Relaxed surfaces of CsLa3Ir3Si10 (Pmmn)

Miller indices refer to the conventional cell with roughly a = 4.3 Å, b = 4.3 Å, c = 74.7 Å. A slab's termination, or an adsorbate's site, needn't be the most stable one. Unless it was free, the lattice is the bulk crystal's, which may come from another functional.

A (001) slab (4 Cs, 12 Ir, 12 La and 40 Si atoms), relaxed in r2SCAN:
68
Lattice="4.2672 0 0 0 4.3124 0 0 0 88.0674" pbc="T T F"
Cs 3.2 3.234 8.16
Si 1.067 1.078 9.934
Si 3.2 1.078 11.212
Si 1.067 3.234 11.197
Ir 3.2 3.234 12.307
La 1.067 1.078 13.745
Si 3.2 3.234 14.66
Si 3.2 1.078 16.125
Si 1.067 3.234 16.133
Ir 1.067 1.078 17.192
La 3.2 3.234 18.725
Si 1.067 1.078 19.574
Si 3.2 1.078 21.069
Si 1.067 3.234 21.06
Ir 3.2 3.234 22.123
La 1.067 1.078 23.661
Si 3.2 3.234 24.509
Si 3.2 1.078 25.992
Si 1.067 3.234 26
Ir 1.067 1.078 27.058
La 3.2 3.234 28.595
Si 1.067 1.078 29.443
Si 3.2 1.078 30.94
Si 1.067 3.234 30.929
Ir 3.2 3.234 31.991
La 1.067 1.078 33.542
Si 3.2 3.234 34.372
Si 3.2 1.078 35.874
Si 1.067 3.234 35.87
Ir 1.067 1.078 36.935
La 3.2 3.234 38.359
Si 1.067 1.078 39.375
Si 3.2 1.078 40.667
Cs 1.067 3.234 42.532
Cs 3.2 1.078 45.536
Si 1.067 3.234 47.4
Si 3.2 3.234 48.693
La 1.067 1.078 49.708
Ir 3.2 3.234 51.133
Si 3.2 1.078 52.197
Si 1.067 3.234 52.193
Si 1.067 1.078 53.696
La 3.2 3.234 54.525
Ir 1.067 1.078 56.076
Si 3.2 1.078 57.138
Si 1.067 3.234 57.128
Si 3.2 3.234 58.624
La 1.067 1.078 59.473
Ir 3.2 3.234 61.01
Si 3.2 1.078 62.067
Si 1.067 3.234 62.075
Si 1.067 1.078 63.559
La 3.2 3.234 64.406
Ir 1.067 1.078 65.944
Si 3.2 1.078 67.007
Si 1.067 3.234 66.998
Si 3.2 3.234 68.493
La 1.067 1.078 69.342
Ir 3.2 3.234 70.875
Si 3.2 1.078 71.935
Si 1.067 3.234 71.943
Si 1.067 1.078 73.408
La 3.2 3.234 74.322
Ir 1.067 1.078 75.761
Si 3.2 1.078 76.871
Si 1.067 3.234 76.855
Si 3.2 3.234 78.134
Cs 1.067 1.078 79.908

A (001) slab with Cs2 beyond the crystal's formula (10 Cs, 24 Ir, 24 La and 80 Si atoms), relaxed in r2SCAN:
138
Lattice="6.0668 0 0 0.0638 6.0664 0 0 0 94.3538" pbc="T T F"
Cs 1.517 0 6.319
Cs 4.55 0 11.248
Cs 1.549 3.033 11.248
Si 1.517 0 13.076
Si 4.582 3.033 13.088
Si 3.048 1.515 14.338
Si 0.049 4.551 14.338
Si 0.017 1.516 14.352
Si 3.08 4.551 14.352
Ir 4.55 0 15.455
Ir 1.549 3.033 15.455
La 1.517 0 16.889
La 4.582 3.033 16.885
Si 4.55 0 17.806
Si 1.549 3.033 17.806
Si 0.016 1.517 19.275
Si 3.05 1.517 19.282
Si 0.048 4.55 19.282
Si 3.082 4.55 19.275
Ir 1.517 0 20.342
Ir 4.582 3.033 20.343
La 4.55 0 21.871
La 1.549 3.033 21.871
Si 1.517 0 22.722
Si 4.582 3.033 22.723
Si 0.016 1.517 24.218
Si 3.049 1.516 24.209
Si 3.081 4.55 24.218
Si 0.048 4.55 24.209
Ir 4.55 0 25.273
Ir 1.549 3.033 25.273
La 1.517 0 26.804
La 4.582 3.033 26.804
Si 4.55 0 27.658
Si 1.549 3.033 27.658
Si 0.016 1.517 29.141
Si 3.049 1.517 29.149
Si 0.048 4.55 29.149
Si 3.081 4.55 29.141
Ir 1.517 0 30.206
Ir 4.582 3.033 30.205
La 4.55 0 31.739
La 1.549 3.033 31.739
Si 1.517 0 32.591
Si 4.582 3.033 32.591
Si 0.016 1.517 34.085
Si 3.049 1.516 34.079
Si 3.081 4.55 34.085
Si 0.048 4.55 34.079
Ir 4.55 0 35.138
Ir 1.549 3.033 35.138
La 1.517 0 36.691
La 4.582 3.033 36.691
Si 4.55 0 37.519
Si 1.549 3.033 37.518
Si 0.016 1.517 39.024
Si 3.049 1.517 39.019
Si 0.048 4.55 39.019
Si 3.081 4.55 39.024
Ir 1.517 0 40.081
Ir 4.582 3.033 40.081
La 4.55 0 41.515
La 1.549 3.033 41.515
Si 1.517 0 42.523
Si 4.582 3.033 42.523
Si 0.016 1.517 43.811
Si 3.081 4.55 43.811
Cs 3.05 1.516 45.676
Cs 0.048 4.55 45.676
Cs 0.016 1.516 48.678
Cs 3.081 4.55 48.678
Si 3.05 1.517 50.543
Si 0.047 4.55 50.543
Si 4.55 0 51.831
Si 1.549 3.033 51.831
La 1.517 0 52.839
La 4.582 3.033 52.839
Ir 4.55 0 54.273
Ir 1.549 3.033 54.273
Si 0.016 1.517 55.335
Si 3.049 1.517 55.33
Si 0.048 4.55 55.33
Si 3.081 4.55 55.335
Si 1.517 0 56.835
Si 4.582 3.033 56.835
La 4.55 0 57.663
La 1.549 3.033 57.663
Ir 1.517 0 59.216
Ir 4.582 3.033 59.216
Si 0.016 1.516 60.275
Si 3.049 1.517 60.268
Si 0.048 4.55 60.268
Si 3.081 4.55 60.275
Si 4.55 0 61.763
Si 1.549 3.033 61.763
La 1.517 0 62.615
La 4.582 3.033 62.615
Ir 4.55 0 64.148
Ir 1.549 3.033 64.148
Si 0.016 1.517 65.205
Si 3.049 1.517 65.213
Si 0.048 4.55 65.213
Si 3.081 4.55 65.205
Si 1.517 0 66.696
Si 4.582 3.033 66.696
La 4.55 0 67.55
La 1.549 3.033 67.55
Ir 1.517 0 69.081
Ir 4.582 3.033 69.081
Si 0.016 1.516 70.145
Si 3.049 1.517 70.136
Si 0.048 4.55 70.136
Si 3.082 4.55 70.145
Si 4.55 0 71.632
Si 1.549 3.033 71.631
La 1.517 0 72.483
La 4.582 3.033 72.483
Ir 4.55 0 74.012
Ir 1.549 3.033 74.011
Si 0.016 1.517 75.072
Si 3.049 1.517 75.079
Si 0.048 4.55 75.079
Si 3.081 4.55 75.072
Si 1.517 0 76.548
Si 4.582 3.033 76.548
La 4.55 0 77.465
La 1.549 3.033 77.469
Ir 1.517 0 78.899
Ir 4.582 3.033 78.899
Si 3.05 1.516 80.002
Si 6.081 1.515 80.016
Si 3.083 4.551 80.016
Si 6.114 4.551 80.002
Si 4.55 0 81.278
Si 1.549 3.033 81.266
Cs 1.517 0 83.106
Cs 4.582 3.033 83.106
Cs 4.55 0 88.035

A (001) slab with Cs2 beyond the crystal's formula (6 Cs, 12 Ir, 12 La and 40 Si atoms), relaxed in r2SCAN:
70
Lattice="4.2672 0 0 0 4.3124 0 0 0 94.2158" pbc="T T F"
Cs 1.067 3.234 6.024
Cs 3.2 1.078 11.056
Si 1.067 3.234 13.041
Si 3.2 3.234 14.334
La 1.067 1.078 15.354
Ir 3.2 3.234 16.78
Si 3.2 1.078 17.845
Si 1.067 3.234 17.84
Si 1.067 1.078 19.344
La 3.2 3.234 20.174
Ir 1.067 1.078 21.726
Si 3.2 1.078 22.789
Si 1.067 3.234 22.778
Si 3.2 3.234 24.276
La 1.067 1.078 25.124
Ir 3.2 3.234 26.662
Si 3.2 1.078 27.72
Si 1.067 3.234 27.728
Si 1.067 1.078 29.213
La 3.2 3.234 30.059
Ir 1.067 1.078 31.599
Si 3.2 1.078 32.662
Si 1.067 3.234 32.653
Si 3.2 3.234 34.149
La 1.067 1.078 34.998
Ir 3.2 3.234 36.532
Si 3.2 1.078 37.591
Si 1.067 3.234 37.599
Si 1.067 1.078 39.065
La 3.2 3.234 39.977
Ir 1.067 1.078 41.42
Si 3.2 1.078 42.53
Si 1.067 3.234 42.514
Si 3.2 3.234 43.8
Cs 1.067 1.078 45.529
Cs 3.2 3.234 48.687
Si 1.067 1.078 50.416
Si 3.2 1.078 51.702
Si 1.067 3.234 51.686
Ir 3.2 3.234 52.795
La 1.067 1.078 54.238
Si 3.2 3.234 55.15
Si 3.2 1.078 56.617
Si 1.067 3.234 56.625
Ir 1.067 1.078 57.684
La 3.2 3.234 59.218
Si 1.067 1.078 60.066
Si 3.2 1.078 61.563
Si 1.067 3.234 61.553
Ir 3.2 3.234 62.617
La 1.067 1.078 64.157
Si 3.2 3.234 65.003
Si 3.2 1.078 66.488
Si 1.067 3.234 66.496
Ir 1.067 1.078 67.554
La 3.2 3.234 69.092
Si 1.067 1.078 69.94
Si 3.2 1.078 71.438
Si 1.067 3.234 71.427
Ir 3.2 3.234 72.49
La 1.067 1.078 74.041
Si 3.2 3.234 74.872
Si 3.2 1.078 76.376
Si 1.067 3.234 76.371
Ir 1.067 1.078 77.435
La 3.2 3.234 78.862
Si 1.067 1.078 79.882
Si 3.2 1.078 81.175
Cs 1.067 3.234 83.16
Cs 3.2 1.078 88.192

A (001) slab with Ir6La8Si20 beyond the crystal's formula (6 Cs, 24 Ir, 26 La and 80 Si atoms), relaxed in r2SCAN:
136
Lattice="4.3124 0 0 0 8.5345 0 0 0 88.0674" pbc="T T F"
Cs 3.234 1.069 8.02
La 3.234 5.336 9.053
Si 1.078 3.229 9.795
Si 1.078 7.444 9.794
Si 1.078 1.069 11.089
Si 3.234 3.178 11.164
Si 3.234 7.496 11.163
Si 1.078 5.336 11.266
Ir 3.234 1.07 12.231
Ir 3.234 5.337 12.277
La 1.078 3.191 13.759
La 1.078 7.483 13.758
Si 3.234 1.069 14.609
Si 3.234 5.337 14.643
Si 1.078 1.069 16.107
Si 3.234 3.185 16.118
Si 1.078 5.337 16.109
Si 3.234 7.488 16.118
Ir 1.078 3.201 17.172
Ir 1.078 7.473 17.172
La 3.234 1.069 18.71
La 3.234 5.337 18.704
Si 1.078 3.203 19.556
Si 1.078 7.47 19.556
Si 3.234 3.203 21.038
Si 1.078 5.337 21.048
Si 3.234 7.47 21.038
Si 1.078 1.069 21.051
Ir 3.234 1.069 22.106
Ir 3.234 5.337 22.104
La 1.078 3.203 23.645
La 1.078 7.47 23.645
Si 3.234 1.069 24.491
Si 3.234 5.336 24.491
Si 1.078 1.069 25.975
Si 3.234 3.204 25.983
Si 1.078 5.336 25.974
Si 3.234 7.469 25.983
Ir 1.078 3.203 27.041
Ir 1.078 7.47 27.041
La 3.234 1.069 28.577
La 3.234 5.336 28.578
Si 1.078 3.203 29.426
Si 1.078 7.47 29.426
Si 1.078 1.069 30.923
Si 3.234 3.203 30.91
Si 1.078 5.336 30.924
Si 3.234 7.47 30.91
Ir 3.234 1.069 31.974
Ir 3.234 5.336 31.974
La 1.078 3.202 33.526
La 1.078 7.47 33.526
Si 3.234 1.069 34.355
Si 3.234 5.336 34.355
Si 1.078 1.069 35.857
Si 3.234 3.202 35.856
Si 1.078 5.336 35.857
Si 3.234 7.47 35.856
Ir 1.078 3.202 36.917
Ir 1.078 7.47 36.917
La 3.234 1.069 38.346
La 3.234 5.336 38.346
Si 1.078 3.202 39.359
Si 1.078 7.47 39.359
Si 1.078 1.069 40.65
Si 1.078 5.336 40.65
Cs 3.234 3.202 42.515
Cs 3.234 7.469 42.515
Cs 1.078 1.065 45.553
Cs 1.078 5.332 45.553
Si 3.234 3.199 47.417
Si 3.234 7.466 47.417
Si 3.234 1.065 48.709
Si 3.234 5.332 48.709
La 1.078 3.199 49.721
La 1.078 7.466 49.721
Ir 3.234 1.065 51.151
Ir 3.234 5.332 51.151
Si 1.078 1.065 52.212
Si 3.234 3.198 52.211
Si 1.078 5.332 52.212
Si 3.234 7.466 52.211
Si 1.078 3.198 53.712
Si 1.078 7.466 53.712
La 3.234 1.065 54.541
La 3.234 5.332 54.541
Ir 1.078 3.198 56.094
Ir 1.078 7.466 56.093
Si 3.234 3.198 57.144
Si 3.234 7.466 57.144
Si 1.078 1.065 57.157
Si 1.078 5.332 57.157
Si 3.234 1.065 58.642
Si 3.234 5.332 58.642
La 1.078 3.198 59.49
La 1.078 7.465 59.49
Ir 3.234 1.064 61.027
Ir 3.234 5.332 61.027
Si 1.078 1.063 62.084
Si 3.234 3.198 62.093
Si 1.078 5.333 62.084
Si 3.234 7.465 62.093
Si 1.078 3.198 63.576
Si 1.078 7.465 63.577
La 3.234 1.064 64.422
La 3.234 5.332 64.422
Ir 1.078 3.198 65.961
Ir 1.078 7.465 65.963
Si 1.078 1.064 67.029
Si 3.234 3.198 67.017
Si 1.078 5.332 67.029
Si 3.234 7.465 67.019
Si 3.234 1.064 68.512
Si 3.234 5.331 68.512
La 1.078 3.198 69.357
La 1.078 7.465 69.363
Ir 3.234 1.067 70.895
Ir 3.234 5.329 70.895
Si 1.078 1.082 71.949
Si 1.078 5.314 71.949
Si 3.234 3.198 71.961
Si 3.234 7.465 71.959
Si 1.078 7.465 73.425
Si 1.078 3.198 73.459
La 3.234 1.076 74.309
La 3.234 5.319 74.309
Ir 1.078 3.198 75.836
Ir 1.078 7.465 75.791
Si 3.234 7.466 76.802
Si 1.078 1.09 76.903
Si 1.078 5.305 76.904
Si 3.234 3.198 76.978
Si 3.234 1.038 78.272
Si 3.234 5.357 78.273
La 1.078 7.466 79.014
Cs 1.078 3.198 80.047
